Relaxed crystal structures

Ba2PdH5 (I4mm), relaxed in r2SCAN:
{"group": "I4mm", "cell": {"a": 5.652, "c": 8.232}, "sites": [["Ba", "4b", 0, 0.5, 0.25], ["Pd", "2a", 0, 0, 0.0064], ["H", "8c", 0.2138, 0.2138, 0.992], ["H", "2a", 0, 0, 0.235]]}

BaPd2H3 (Cmmm), relaxed in r2SCAN:
{"group": "Cmmm", "cell": {"a": 3.987, "b": 10.586, "c": 4.364}, "sites": [["Ba", "2c", 0.5, 0, 0.5], ["Pd", "4i", 0, 0.1608, 0], ["H", "2a", 0, 0, 0], ["H", "4i", 0, 0.3267, 0]]}

BaPd2H4 (I4/mmm), relaxed in r2SCAN:
{"group": "I4/mmm", "cell": {"a": 4.94, "c": 8.966}, "sites": [["Ba", "2a", 0, 0, 0], ["Pd", "4d", 0, 0.5, 0.25], ["H", "8f", 0.25, 0.25, 0.25]]}

Ba2RuH4 (I4/mmm), no spin, relaxed in r2SCAN:
{"group": "I4/mmm", "cell": {"a": 3.868, "c": 17.459}, "sites": [["Ba", "4e", 0, 0, 0.3853], ["Ru", "2a", 0, 0, 0], ["H", "4c", 0, 0.5, 0], ["H", "4e", 0, 0, 0.0994]]}

BaPdH2 (P4/mmm), relaxed in r2SCAN:
{"group": "P4/mmm", "cell": {"a": 3.908, "c": 8.338}, "sites": [["Ba", "2h", 0.5, 0.5, 0.2511], ["Pd", "1a", 0, 0, 0], ["Pd", "1b", 0, 0, 0.5], ["H", "2f", 0, 0.5, 0], ["H", "2g", 0, 0, 0.2963]]}

BaPdH2 (P42/mmc), relaxed in r2SCAN:
{"group": "P4_2/mmc", "cell": {"a": 3.952, "c": 7.917}, "sites": [["Ba", "2f", 0.5, 0.5, 0.25], ["Pd", "2a", 0, 0, 0], ["H", "2e", 0, 0, 0.25], ["H", "2c", 0, 0.5, 0]]}

BaPdH2 (P4/mbm), relaxed in PBEsol:
{"group": "P4/mbm", "cell": {"a": 5.588, "c": 3.893}, "sites": [["Ba", "2b", 0, 0, 0.5], ["Pd", "2d", 0, 0.5, 0], ["H", "4g", 0.2216, 0.7216, 0]]}

BaPdH2 (I4/mcm), relaxed in PBEsol:
{"group": "I4/mcm", "cell": {"a": 5.555, "c": 7.862}, "sites": [["Ba", "4a", 0, 0, 0.25], ["Pd", "4d", 0, 0.5, 0], ["H", "8h", 0.2239, 0.7239, 0]]}

Ba2PdH4 (I4/mmm), relaxed in r2SCAN:
{"group": "I4/mmm", "cell": {"a": 4.09, "c": 14.92}, "sites": [["Ba", "4e", 0, 0, 0.3578], ["Pd", "2a", 0, 0, 0], ["H", "4d", 0, 0.5, 0.25], ["H", "4e", 0, 0, 0.1119]]}

BaPdH2 (P4/mmm), relaxed in PBEsol:
{"group": "P4/mmm", "cell": {"a": 3.876, "c": 8.048}, "sites": [["Ba", "2h", 0.5, 0.5, 0.2531], ["Pd", "1a", 0, 0, 0], ["Pd", "1b", 0, 0, 0.5], ["H", "2f", 0, 0.5, 0], ["H", "2g", 0, 0, 0.2859]]}
